Relaxed structures from a DFT study of Zr(NEtMe)4 adsorbed on bare NiSi(010), in the setting Pnma, whose b is the shortest axis

They can include metastable forms and reference structures, such as a clean host or a free molecule. Learned potentials proposed many of the starting structures, and made any amorphous part.

A slab (C12H32N4Ni80Si80Zr), relaxed in r2SCAN+rVV10 with the first 64 atoms held:
209
Lattice="15.057 0 0 -1.2938 15.0013 0 0 0 31" pbc="T T F"
Si 0.959 0.353 5
Si 8.488 0.353 5
Si 4.033 0.986 5
Si 11.562 0.986 5
Ni 6.283 1.199 5
Ni 13.811 1.199 5
Ni 0.978 2.612 5
Ni 8.506 2.612 5
Si 4.4 4.103 5
Si 11.929 4.103 5
Si -0.054 4.736 5
Si 7.474 4.736 5
Ni 2.195 4.949 5
Ni 9.724 4.949 5
Ni 4.419 6.363 5
Ni 11.947 6.363 5
Si 0.312 7.853 5
Si 7.841 7.853 5
Si 3.386 8.487 5
Si 10.915 8.487 5
Ni 5.636 8.699 5
Ni 13.165 8.699 5
Ni 0.331 10.113 5
Ni 7.859 10.113 5
Si 3.753 11.604 5
Si 11.282 11.604 5
Si -0.701 12.237 5
Si 6.827 12.237 5
Ni 1.548 12.45 5
Ni 9.077 12.45 5
Ni 3.772 13.863 5
Ni 11.3 13.863 5
Ni 2.463 1.138 6.674
Ni 9.991 1.138 6.674
Ni 4.686 2.551 6.674
Ni 12.215 2.551 6.674
Si 6.936 2.764 6.674
Si 14.464 2.764 6.674
Si 2.482 3.398 6.674
Si 10.01 3.398 6.674
Ni 5.904 4.888 6.674
Ni 13.432 4.888 6.674
Ni 0.599 6.302 6.674
Ni 8.127 6.302 6.674
Si 2.848 6.515 6.674
Si 10.377 6.515 6.674
Si 5.922 7.148 6.674
Si 13.451 7.148 6.674
Ni 1.816 8.639 6.674
Ni 9.344 8.639 6.674
Ni 4.04 10.052 6.674
Ni 11.568 10.052 6.674
Si 6.289 10.265 6.674
Si 13.818 10.265 6.674
Si 1.835 10.898 6.674
Si 9.363 10.898 6.674
Ni 5.257 12.389 6.674
Ni 12.785 12.389 6.674
Ni -0.048 13.802 6.674
Ni 7.48 13.802 6.674
Si 2.201 14.015 6.674
Si 9.73 14.015 6.674
Si 5.275 14.649 6.674
Si 12.804 14.649 6.674
Si 8.368 0.468 8.191
Si 11.686 0.871 8.197
Si 11.796 4.221 8.191
Si 0.079 4.609 8.178
Si 0.184 7.986 8.179
Si 3.521 8.36 8.173
Si 3.624 11.734 8.18
Si 6.96 12.129 8.187
Ni 2.3 4.899 8.345
Ni 9.177 12.408 8.348
Si 1.046 0.279 8.442
Si 3.967 1.077 8.42
Ni 13.908 1.154 8.359
Ni 6.224 1.281 8.364
Ni 1.069 2.551 8.373
Ni 8.454 2.701 8.357
Si 4.489 4.036 8.421
Si 7.408 4.814 8.419
Ni 9.66 5.031 8.378
Ni 4.507 6.3 8.352
Ni 11.878 6.462 8.382
Si 7.934 7.803 8.415
Ni 5.74 8.649 8.358
Si 10.846 8.576 8.428
Ni 13.103 8.792 8.41
Ni 7.955 10.068 8.392
Ni 0.266 10.226 8.383
Si 11.37 11.537 8.442
Si -0.775 12.338 8.431
Ni 1.483 12.542 8.384
Ni 11.388 13.81 8.363
Ni 3.717 13.968 8.355
Ni 10.009 1.123 9.636
Ni 12.205 2.567 9.624
Ni 13.448 4.869 9.6
Ni 0.609 6.306 9.575
Ni 1.838 8.627 9.598
Ni 4.031 10.06 9.58
Ni 5.268 12.397 9.607
Ni 7.468 13.821 9.623
Si 14.428 2.844 9.904
Si 10.085 3.361 9.909
Si 2.823 6.586 9.9
Si 13.544 7.09 9.876
Si 6.234 10.36 9.886
Si 1.921 10.86 9.893
Si 9.692 14.064 9.903
Si 5.356 14.631 9.911
Ni 2.542 1.149 10.245
Si 6.962 2.665 10.169
Si 2.402 3.441 10.167
Ni 5.971 4.865 10.241
Ni 8.113 6.366 10.231
Si 10.406 6.51 10.196
Si 5.787 7.136 10.156
Si 13.826 10.297 10.18
Si 9.358 10.976 10.175
Ni 12.824 12.403 10.246
Si 2.22 13.958 10.166
Si 12.718 14.672 10.17
Ni 4.669 2.631 10.258
Ni 9.414 8.661 10.259
Ni 11.549 10.107 10.29
Ni -0.069 13.876 10.309
Ni 0.623 9.877 11.448
Ni 13.51 1.524 11.5
Ni 8.858 2.339 11.517
Ni 1.884 5.294 11.51
Ni 12.298 6.132 11.473
Si 0.527 7.568 11.469
Si 7.488 8.235 11.477
Ni 13.439 8.561 11.526
Ni 5.317 9.032 11.478
Ni 7.653 10.443 11.541
Si 4.004 11.277 11.521
Ni 8.791 12.788 11.53
Ni 4.108 13.593 11.496
Si 8.743 0.01 11.595
Si 0.666 0.738 11.592
Si 4.411 0.72 11.63
Ni 6.619 0.991 11.627
Si 11.215 1.18 11.589
Ni 0.748 2.95 11.605
Si 12.168 3.801 11.564
Si 7.847 4.449 11.593
Si 4.085 4.459 11.647
Ni 10.044 4.777 11.583
Si -0.418 4.975 11.569
Ni 4.166 6.681 11.634
Si 3.018 8.701 11.571
Ni 1.857 12.252 11.568
Si 6.485 12.466 11.563
Ni 11.069 14.138 11.591
Si 11.231 8.283 11.81
Si 11.019 11.867 11.793
Si -0.398 12.037 11.784
H 12.476 13.48 13.261
H 9.409 10.16 13.433
H 9.571 6.092 13.467
N 10.796 8.566 13.575
N -0.962 12.122 13.562
H 8.67 8.58 13.737
H 1.994 11.332 13.663
H -1.058 14.243 13.742
H 13.928 7.444 13.775
Zr 12.594 10.211 13.869
C 13.359 13.364 13.894
C 9.533 9.214 13.964
H 11.92 6.869 14.068
H 0.863 10.104 14.229
H 10.575 12.651 14.306
C 11.025 7.371 14.441
C 1.263 11.096 14.442
C 9.881 6.375 14.482
H 0.39 7.883 14.519
C 0.184 12.15 14.547
H 0.651 13.141 14.466
C 14.371 7.76 14.725
H 13.044 13.335 14.939
H 10.21 5.467 14.989
H 9.001 6.755 15.002
H 9.539 9.413 15.038
N 13.799 9.06 15.087
H 14.504 5.703 15.306
C 10.585 12.224 15.305
H 1.808 11.061 15.389
N 11.503 11.092 15.397
H 11.242 7.732 15.452
H 9.557 11.906 15.538
H -0.284 12.114 15.535
C 14.196 6.65 15.756
H 10.85 13.019 16.011
H 13.157 6.552 16.075
H 0.348 9.427 16.403
C -0.748 9.489 16.381
H -0.245 6.809 16.642
H 14.023 10.517 16.595
H 11.909 9.528 16.73
C 11.337 10.454 16.707
H 10.28 10.166 16.828
H 13.932 8.865 17.199
H 12.721 11.757 17.767
C 11.724 11.33 17.897
H 11.024 12.152 18.043
H 11.727 10.732 18.81

A slab (C12H32N4Ni80Si80Zr), relaxed in r2SCAN+rVV10 with the first 64 atoms held:
209
Lattice="15.057 0 0 -1.2938 15.0013 0 0 0 31" pbc="T T F"
Si 0.959 0.353 5
Si 8.488 0.353 5
Si 4.033 0.986 5
Si 11.562 0.986 5
Ni 6.283 1.199 5
Ni 13.811 1.199 5
Ni 0.978 2.612 5
Ni 8.506 2.612 5
Si 4.4 4.103 5
Si 11.929 4.103 5
Si -0.054 4.736 5
Si 7.474 4.736 5
Ni 2.195 4.949 5
Ni 9.724 4.949 5
Ni 4.419 6.363 5
Ni 11.947 6.363 5
Si 0.312 7.853 5
Si 7.841 7.853 5
Si 3.386 8.487 5
Si 10.915 8.487 5
Ni 5.636 8.699 5
Ni 13.165 8.699 5
Ni 0.331 10.113 5
Ni 7.859 10.113 5
Si 3.753 11.604 5
Si 11.282 11.604 5
Si -0.701 12.237 5
Si 6.827 12.237 5
Ni 1.548 12.45 5
Ni 9.077 12.45 5
Ni 3.772 13.863 5
Ni 11.3 13.863 5
Ni 2.463 1.138 6.674
Ni 9.991 1.138 6.674
Ni 4.686 2.551 6.674
Ni 12.215 2.551 6.674
Si 6.936 2.764 6.674
Si 14.464 2.764 6.674
Si 2.482 3.398 6.674
Si 10.01 3.398 6.674
Ni 5.904 4.888 6.674
Ni 13.432 4.888 6.674
Ni 0.599 6.302 6.674
Ni 8.127 6.302 6.674
Si 2.848 6.515 6.674
Si 10.377 6.515 6.674
Si 5.922 7.148 6.674
Si 13.451 7.148 6.674
Ni 1.816 8.639 6.674
Ni 9.344 8.639 6.674
Ni 4.04 10.052 6.674
Ni 11.568 10.052 6.674
Si 6.289 10.265 6.674
Si 13.818 10.265 6.674
Si 1.835 10.898 6.674
Si 9.363 10.898 6.674
Ni 5.257 12.389 6.674
Ni 12.785 12.389 6.674
Ni -0.048 13.802 6.674
Ni 7.48 13.802 6.674
Si 2.201 14.015 6.674
Si 9.73 14.015 6.674
Si 5.275 14.649 6.674
Si 12.804 14.649 6.674
Si 8.353 0.501 8.178
Si 11.712 0.859 8.164
Si 11.791 4.244 8.18
Si 0.08 4.61 8.175
Si 0.178 7.973 8.183
Si 3.525 8.366 8.178
Si 3.617 11.739 8.168
Si 6.961 12.121 8.18
Ni 13.928 1.152 8.338
Ni 2.299 4.898 8.35
Ni 0.285 10.208 8.338
Ni 3.717 13.969 8.344
Si 1.062 0.291 8.424
Si 3.959 1.073 8.423
Ni 6.213 1.292 8.354
Ni 1.08 2.556 8.362
Ni 8.452 2.744 8.412
Si 4.487 4.038 8.42
Si 7.407 4.831 8.4
Ni 9.658 5.049 8.404
Ni 4.509 6.304 8.362
Ni 11.841 6.466 8.446
Si 7.932 7.799 8.412
Ni 5.744 8.655 8.378
Ni 13.082 8.771 8.38
Ni 7.955 10.057 8.378
Si 11.375 11.522 8.429
Si -0.76 12.32 8.412
Ni 9.184 12.383 8.388
Ni 1.488 12.547 8.37
Ni 11.397 13.796 8.389
Si 10.797 8.57 8.487
Ni 10.029 1.165 9.562
Ni 12.237 2.567 9.562
Ni 13.46 4.858 9.613
Ni 0.595 6.301 9.594
Ni 1.834 8.634 9.589
Ni 4.018 10.082 9.57
Ni 5.263 12.395 9.586
Ni 7.462 13.831 9.577
Si 14.46 2.822 9.902
Si 2.807 6.59 9.886
Si 13.543 7.085 9.877
Si 6.238 10.364 9.884
Si 1.917 10.876 9.889
Si 9.674 14.121 9.88
Si 5.343 14.629 9.896
Si 10.175 3.427 9.992
Si 13.864 10.216 10.145
Si 6.916 2.614 10.193
Si 2.385 3.421 10.174
Ni 5.978 4.879 10.206
Ni 8.064 6.418 10.249
Si 5.832 7.186 10.182
Si 9.258 10.839 10.2
Ni 12.884 12.395 10.24
Si 2.262 13.953 10.172
Si 12.778 14.698 10.156
Ni 2.553 1.131 10.261
Ni 4.656 2.623 10.251
Si 10.352 6.312 10.341
Ni 11.561 10.085 10.262
Ni -0.033 13.883 10.251
Ni 9.423 8.561 10.494
Si 8.066 4.418 11.316
Ni 8.871 2.283 11.441
Ni 8.76 12.755 11.438
Si 11.226 1.211 11.502
Ni 13.522 1.54 11.514
Si 12.336 3.724 11.525
Ni 1.894 5.295 11.514
Ni 12.3 6.083 11.492
Ni 13.586 8.483 11.528
Ni 5.284 9.076 11.459
Ni 0.702 9.842 11.485
Si 10.973 12.007 11.466
Si 6.448 12.48 11.549
Ni 4.153 13.58 11.525
Ni 0.75 2.928 11.629
Si 4.083 4.46 11.599
Si -0.391 4.965 11.593
Ni 4.169 6.687 11.597
Si 0.641 7.506 11.555
Si 3.013 8.723 11.564
Ni 7.572 10.428 11.629
Si 4.008 11.256 11.561
Si -0.305 11.978 11.629
Ni 1.897 12.252 11.592
Ni 11.092 14.197 11.554
Si 7.45 14.975 11.562
Si 0.678 0.699 11.668
Si 4.416 0.704 11.675
Ni 6.632 0.946 11.654
Si 11.376 8.253 11.746
Si 7.452 8.177 11.763
Ni 10.206 4.59 12.016
H 6.87 5.49 13.093
H 5.504 6.572 13.348
H 9.786 10.035 13.293
N 7.398 7.514 13.553
N 11.198 8.517 13.618
H 11.42 10.623 13.602
C 6.524 6.329 13.695
Zr 9.62 6.907 13.74
H 13.02 7.483 13.736
H 13.614 9.95 13.732
H 9.792 2.046 13.791
H 7.647 10.391 13.773
C 10.681 9.867 13.893
N 10.114 4.825 14.026
H 5.752 8.726 14.021
H 8.222 3.952 14.268
H 12.058 5.62 14.278
C 12.473 8.203 14.355
H 11.979 3.893 14.468
C 6.741 8.527 14.46
C 13.37 9.393 14.643
C 9.206 3.901 14.744
C 11.432 4.817 14.677
H 6.443 6.025 14.74
C 7.456 9.829 14.703
C 9.657 2.452 14.794
H 10.437 10.022 14.942
H -0.744 9.022 15.048
H 8.396 9.684 15.231
H 8.892 1.857 15.297
H 10.591 2.334 15.344
H 12.227 7.692 15.287
H 6.81 10.467 15.309
H 6.577 8.027 15.417
H 12.936 10.085 15.367
H 9.104 4.249 15.777
H 11.326 4.942 15.762
H 7.947 5.968 15.831
N 9.589 7.307 15.79
H 10.941 8.846 16.237
C 8.556 6.569 16.504
C 10.281 8.157 16.753
H 7.881 7.257 17.034
H 8.964 5.877 17.25
H 11.865 6.78 17.314
H 9.536 8.779 17.277
C 11.112 7.408 17.795
H 10.502 6.772 18.436
H 11.627 8.124 18.438

The free adsorbate (C12H32N4Zr), relaxed in r2SCAN+rVV10:
49
C12H32N4Zr
Zr -0.189 0.248 0.053
C -1.553 1.123 3.777
C -1.941 1.078 2.302
N -0.937 1.615 1.398
C -0.765 3.046 1.497
H -0.625 0.573 3.943
H -1.406 2.149 4.118
H -2.335 0.677 4.396
H -2.9 1.607 2.162
H -2.134 0.03 2.025
H -0.093 3.396 0.711
H -1.723 3.578 1.378
H -0.338 3.36 2.459
C 1.757 -3.235 0.72
C 1.851 -1.831 0.125
N 1.336 -0.777 0.979
C 2.121 -0.543 2.168
H 0.731 -3.457 1.021
H 2.393 -3.329 1.601
H 2.079 -3.986 -0.004
H 2.9 -1.627 -0.15
H 1.29 -1.815 -0.827
H 2.089 -1.384 2.874
H 1.745 0.338 2.691
H 3.18 -0.365 1.922
C -1.744 -2.702 -2.521
C -1.725 -2.381 -1.028
N -1.664 -0.965 -0.73
C -2.9 -0.258 -1.014
H -0.858 -2.288 -3.008
H -2.624 -2.285 -3.012
H -1.755 -3.782 -2.684
H -2.614 -2.827 -0.551
H -0.857 -2.869 -0.573
H -2.819 0.792 -0.703
H -3.754 -0.69 -0.47
H -3.157 -0.251 -2.082
C 3.1 1.441 -1.93
C 1.891 2.023 -1.202
N 0.635 1.347 -1.479
C 0.157 1.53 -2.832
H 4.014 1.966 -1.644
H 2.994 1.526 -3.012
H 3.216 0.384 -1.681
H 1.8 3.095 -1.446
H 2.081 1.976 -0.12
H 0.805 1.064 -3.586
H 0.077 2.598 -3.087
H -0.835 1.086 -2.941

A slab (C12H32N4Ni80Si80Zr), relaxed in rev-vdW-DF2 with the first 64 atoms held:
209
Lattice="15.1925 0 0 -1.3054 15.1363 0 0 0 31.279" pbc="T T F"
Si 0.968 0.356 5.045
Si 8.564 0.356 5.045
Si 4.069 0.995 5.045
Si 11.666 0.995 5.045
Ni 6.34 1.21 5.045
Ni 13.935 1.21 5.045
Ni 0.987 2.635 5.045
Ni 8.583 2.635 5.045
Si 4.44 4.14 5.045
Si 12.036 4.14 5.045
Si -0.054 4.779 5.045
Si 7.541 4.779 5.045
Ni 2.215 4.993 5.045
Ni 9.812 4.993 5.045
Ni 4.459 6.42 5.045
Ni 12.055 6.42 5.045
Si 0.315 7.924 5.045
Si 7.912 7.924 5.045
Si 3.417 8.563 5.045
Si 11.013 8.563 5.045
Ni 5.687 8.777 5.045
Ni 13.284 8.777 5.045
Ni 0.334 10.204 5.045
Ni 7.93 10.204 5.045
Si 3.787 11.708 5.045
Si 11.383 11.708 5.045
Si -0.707 12.347 5.045
Si 6.888 12.347 5.045
Ni 1.562 12.562 5.045
Ni 9.159 12.562 5.045
Ni 3.806 13.988 5.045
Ni 11.402 13.988 5.045
Ni 2.485 1.148 6.734
Ni 10.081 1.148 6.734
Ni 4.728 2.574 6.734
Ni 12.325 2.574 6.734
Si 6.998 2.789 6.734
Si 14.594 2.789 6.734
Si 2.504 3.429 6.734
Si 10.1 3.429 6.734
Ni 5.957 4.932 6.734
Ni 13.553 4.932 6.734
Ni 0.604 6.359 6.734
Ni 8.2 6.359 6.734
Si 2.874 6.574 6.734
Si 10.47 6.574 6.734
Si 5.975 7.212 6.734
Si 13.572 7.212 6.734
Ni 1.832 8.717 6.734
Ni 9.428 8.717 6.734
Ni 4.076 10.143 6.734
Ni 11.672 10.143 6.734
Si 6.346 10.357 6.734
Si 13.942 10.357 6.734
Si 1.851 10.996 6.734
Si 9.447 10.996 6.734
Ni 5.304 12.5 6.734
Ni 12.9 12.5 6.734
Ni -0.048 13.926 6.734
Ni 7.547 13.926 6.734
Si 2.221 14.141 6.734
Si 9.818 14.141 6.734
Si 5.323 14.781 6.734
Si 12.919 14.781 6.734
Si 8.466 0.466 8.278
Si 11.783 0.902 8.284
Si 11.927 4.253 8.28
Si 0.07 4.674 8.267
Si 0.212 8.049 8.269
Si 3.54 8.457 8.264
Si 3.681 11.831 8.268
Si 7.013 12.259 8.275
Ni 14.028 1.168 8.428
Ni 6.291 1.286 8.432
Ni 1.07 2.585 8.44
Ni 8.533 2.721 8.425
Ni 2.315 4.945 8.416
Ni 9.758 5.069 8.443
Ni 4.54 6.368 8.42
Ni 5.785 8.73 8.423
Ni 9.253 12.521 8.418
Ni 11.483 13.945 8.432
Ni 3.755 14.088 8.42
Si 1.063 0.297 8.512
Si 4.019 1.094 8.487
Si 4.538 4.088 8.49
Si 7.489 4.865 8.488
Ni 11.988 6.516 8.452
Si 8.013 7.887 8.485
Si 10.955 8.662 8.498
Ni 13.231 8.862 8.473
Ni 8.02 10.168 8.46
Ni 0.273 10.311 8.451
Si 11.477 11.658 8.51
Si -0.766 12.461 8.502
Ni 1.508 12.647 8.454
Ni 12.311 2.595 9.749
Ni 13.574 4.913 9.731
Ni 0.612 6.364 9.706
Ni 1.86 8.698 9.739
Ni 4.066 10.151 9.706
Ni 5.319 12.504 9.733
Ni 7.529 13.95 9.748
Ni 10.102 1.13 9.758
Si 14.557 2.853 9.992
Si 10.158 3.388 9.994
Si 2.851 6.621 9.989
Si 13.651 7.157 9.966
Si 6.29 10.432 9.969
Si 1.925 10.951 9.978
Si 9.775 14.177 9.985
Si 5.384 14.759 9.996
Si 7.027 2.699 10.243
Si 2.429 3.467 10.24
Si 5.856 7.206 10.226
Si 13.936 10.389 10.24
Si 2.242 14.094 10.235
Si 12.84 14.807 10.245
Ni 2.563 1.161 10.314
Ni 4.718 2.649 10.325
Ni 6.025 4.914 10.313
Ni 8.189 6.421 10.302
Si 10.495 6.563 10.27
Ni 9.499 8.736 10.339
Si 9.434 11.065 10.253
Ni 12.941 12.518 10.323
Ni 11.648 10.196 10.357
Ni -0.067 14.001 10.387
Ni 0.58 10.002 11.546
Ni 13.659 1.512 11.61
Ni 8.908 2.386 11.627
Ni 1.942 5.302 11.621
Ni 12.382 6.214 11.581
Si 0.497 7.675 11.591
Si 7.585 8.278 11.608
Ni 13.535 8.661 11.625
Ni 5.398 9.086 11.591
Ni 7.731 10.51 11.633
Si 4 11.408 11.644
Ni 1.845 12.383 11.641
Ni 8.898 12.875 11.634
Ni 4.114 13.743 11.605
Si 8.778 0.04 11.722
Si 0.702 0.721 11.711
Si 4.417 0.753 11.75
Ni 6.645 1.019 11.71
Si 11.347 1.156 11.713
Ni 0.774 2.95 11.697
Si 12.24 3.866 11.691
Si 7.886 4.517 11.716
Ni 10.104 4.831 11.669
Si -0.382 4.99 11.7
Ni 4.242 6.694 11.715
Si 3.095 8.718 11.705
Si 6.573 12.543 11.691
Ni 11.185 14.239 11.673
Si 4.159 4.456 11.759
Si 11.318 8.378 11.908
Si 11.147 11.954 11.884
Si -0.422 12.161 11.879
H 12.574 13.588 13.374
H 9.521 10.275 13.531
H 9.655 6.166 13.616
N 10.904 8.668 13.692
N -0.976 12.243 13.678
H 1.996 11.456 13.76
H -1.088 14.375 13.841
H 14.059 7.489 13.898
H 8.768 8.69 13.85
Zr 12.746 10.287 13.974
C 13.469 13.483 14.007
C 9.641 9.326 14.077
H 12.02 6.948 14.164
H 0.857 10.225 14.342
H 10.679 12.706 14.379
H 0.656 13.283 14.549
C 9.975 6.479 14.627
C 11.131 7.466 14.558
H 0.402 7.927 14.642
C 1.264 11.225 14.551
C 0.184 12.286 14.651
C 14.508 7.813 14.851
H 13.159 13.462 15.063
H 10.304 5.575 15.161
H 9.095 6.881 15.15
N 13.949 9.128 15.197
H 9.642 9.535 15.157
C 10.709 12.302 15.397
H 14.65 5.755 15.46
H 1.819 11.192 15.502
N 11.638 11.175 15.502
H 11.376 7.828 15.571
H 9.679 11.983 15.656
H -0.275 12.268 15.653
C 14.325 6.712 15.897
H 10.98 13.127 16.08
H 13.273 6.607 16.201
H 0.379 9.494 16.51
C -0.723 9.578 16.485
H 14.204 10.624 16.677
H -0.264 6.886 16.798
C 11.479 10.547 16.824
H 12.051 9.611 16.852
H 10.414 10.261 16.954
H 14.077 8.975 17.325
H 12.896 11.827 17.893
C 11.876 11.431 18.011
H 11.195 12.283 18.136
H 11.844 10.842 18.939

A slab (C12H32N4Ni80Si80Zr), relaxed in vdW-DF2 with the first 64 atoms held:
209
Lattice="15.6532 0 0 -1.345 15.5953 0 0 0 32.2276" pbc="T T F"
Si 0.997 0.367 5.198
Si 8.824 0.367 5.198
Si 4.193 1.025 5.198
Si 12.02 1.025 5.198
Ni 6.532 1.247 5.198
Ni 14.358 1.247 5.198
Ni 1.017 2.715 5.198
Ni 8.843 2.715 5.198
Si 4.574 4.266 5.198
Si 12.401 4.266 5.198
Si -0.056 4.923 5.198
Si 7.77 4.923 5.198
Ni 2.282 5.145 5.198
Ni 10.109 5.145 5.198
Ni 4.594 6.615 5.198
Ni 12.42 6.615 5.198
Si 0.324 8.164 5.198
Si 8.151 8.164 5.198
Si 3.52 8.823 5.198
Si 11.347 8.823 5.198
Ni 5.859 9.043 5.198
Ni 13.686 9.043 5.198
Ni 0.344 10.514 5.198
Ni 8.17 10.514 5.198
Si 3.902 12.063 5.198
Si 11.729 12.063 5.198
Si -0.729 12.722 5.198
Si 7.097 12.722 5.198
Ni 1.609 12.943 5.198
Ni 9.436 12.943 5.198
Ni 3.921 14.412 5.198
Ni 11.748 14.412 5.198
Ni 2.56 1.183 6.938
Ni 10.387 1.183 6.938
Ni 4.872 2.652 6.938
Ni 12.699 2.652 6.938
Si 7.211 2.873 6.938
Si 15.037 2.873 6.938
Si 2.58 3.533 6.938
Si 10.406 3.533 6.938
Ni 6.138 5.082 6.938
Ni 13.964 5.082 6.938
Ni 0.623 6.552 6.938
Ni 8.449 6.552 6.938
Si 2.961 6.773 6.938
Si 10.788 6.773 6.938
Si 6.157 7.431 6.938
Si 13.984 7.431 6.938
Ni 1.888 8.981 6.938
Ni 9.714 8.981 6.938
Ni 4.2 10.45 6.938
Ni 12.026 10.45 6.938
Si 6.538 10.672 6.938
Si 14.365 10.672 6.938
Si 1.908 11.33 6.938
Si 9.734 11.33 6.938
Ni 5.465 12.88 6.938
Ni 13.291 12.88 6.938
Ni -0.05 14.349 6.938
Ni 7.776 14.349 6.938
Si 2.288 14.57 6.938
Si 10.115 14.57 6.938
Si 5.484 15.229 6.938
Si 13.311 15.229 6.938
Si 8.826 0.418 8.633
Si 4.229 1.049 8.644
Si 12.063 1.043 8.642
Si 4.585 4.296 8.643
Si 12.398 4.312 8.636
Si -0.013 4.915 8.626
Si 7.798 4.93 8.637
Ni 10.115 5.124 8.649
Ni 4.581 6.619 8.641
Si 0.324 8.22 8.617
Si 8.187 8.221 8.644
Si 3.577 8.815 8.614
Si 3.904 12.119 8.627
Si 7.154 12.74 8.635
Si 1.008 0.375 8.682
Ni 6.546 1.233 8.657
Ni 14.383 1.215 8.669
Ni 0.993 2.717 8.66
Ni 8.811 2.739 8.664
Ni 2.308 5.114 8.651
Ni 12.379 6.639 8.691
Si 11.352 8.841 8.684
Ni 5.89 9.018 8.655
Ni 13.684 9.022 8.68
Ni 0.307 10.549 8.681
Ni 8.157 10.536 8.676
Si 11.764 12.094 8.676
Si -0.718 12.769 8.7
Ni 1.613 12.93 8.676
Ni 9.472 12.911 8.682
Ni 3.892 14.445 8.651
Ni 11.728 14.424 8.667
Ni 0.632 6.58 10.293
Ni 8.416 6.599 10.342
Si 14.046 7.369 10.348
Ni 1.963 8.958 10.325
Ni 4.194 10.488 10.325
Si 6.468 10.712 10.348
Si 1.982 11.271 10.335
Ni 5.522 12.893 10.332
Ni 2.616 1.189 10.381
Ni 10.436 1.187 10.361
Ni 4.848 2.717 10.396
Ni 12.672 2.726 10.366
Si 7.159 2.882 10.401
Si 14.988 2.917 10.369
Si 2.596 3.504 10.388
Si 10.42 3.495 10.377
Ni 6.189 5.058 10.378
Ni 14.015 5.068 10.357
Si 2.932 6.781 10.366
Si 10.711 6.773 10.387
Si 6.13 7.362 10.375
Ni 11.988 10.483 10.414
Si 14.275 10.717 10.358
Si 9.803 11.281 10.416
Ni 7.751 14.426 10.367
Si 2.226 14.614 10.373
Si 10.055 14.61 10.355
Si 5.501 15.204 10.38
Si 13.315 15.175 10.403
Ni 13.356 12.858 10.544
Ni -0.096 14.412 10.516
Ni 9.814 8.954 10.552
Ni 12.434 6.675 11.837
Ni 0.351 10.526 11.77
Ni 8.132 10.577 11.839
Ni 1.671 12.922 11.828
Ni 6.565 1.241 11.928
Ni 14.37 1.282 11.874
Ni 0.998 2.816 11.912
Ni 8.845 2.753 11.918
Ni 10.145 5.137 11.915
Ni 2.304 5.164 11.915
Ni 4.566 6.651 11.936
Si 0.292 8.241 11.942
Si 7.988 8.278 11.926
Ni 5.84 9.059 11.871
Ni 13.755 9.053 11.873
Ni 9.49 12.969 11.864
Ni 3.908 14.442 11.882
Ni 11.698 14.463 11.886
Si 0.931 0.557 12.046
Si 3.869 12.149 12.014
Si 7.203 12.689 12.021
Si 8.755 0.463 12.074
Si 4.288 0.962 12.08
Si 12.097 0.982 12.059
Si 4.49 4.36 12.083
Si 12.345 4.383 12.075
Si 0.015 4.917 12.085
Si 7.858 4.856 12.061
Si 3.575 8.756 12.072
Si 11.703 12.121 12.198
Si -0.59 12.599 12.247
Si 11.514 8.79 12.298
H 12.986 14.104 13.923
H 9.738 10.78 14.014
H 9.793 6.595 14.126
N 11.114 9.146 14.135
H 1.829 11.57 14.138
N -1.075 12.665 14.132
H 8.961 9.218 14.289
H 14.267 7.745 14.375
H -1.112 14.807 14.376
C 9.834 9.827 14.53
C 13.88 13.947 14.525
H 12.162 7.377 14.645
Zr 12.946 10.818 14.587
H 0.607 10.501 14.821
H 10.968 13.212 14.806
H 0.713 13.567 14.89
C 11.296 7.917 15.021
C 1.125 11.449 14.957
C 10.106 6.948 15.111
H 0.122 8.185 15.149
C 0.157 12.636 15.057
C 14.691 8.082 15.32
H 9.24 7.386 15.611
N 14.123 9.42 15.623
H 9.837 10.008 15.607
H 13.596 13.904 15.579
H 10.417 6.072 15.687
C 10.927 12.894 15.846
H 1.704 11.398 15.883
H 14.82 6.037 15.999
H 11.54 8.279 16.025
N 11.838 11.746 16.093
H 9.888 12.613 16.067
H -0.245 12.694 16.074
C 14.472 6.995 16.395
H 11.185 13.756 16.47
H 13.417 6.891 16.658
C 14.631 9.917 16.929
H 0.068 9.814 16.985
H 14.394 10.973 17.069
H -0.619 7.198 17.309
H 12.12 10.234 17.54
C 11.64 11.211 17.465
H 10.564 11.039 17.622
H 14.198 9.368 17.773
H 13.231 12.331 18.468
C 12.165 12.126 18.593
H 11.636 13.08 18.618
H 12.022 11.64 19.561
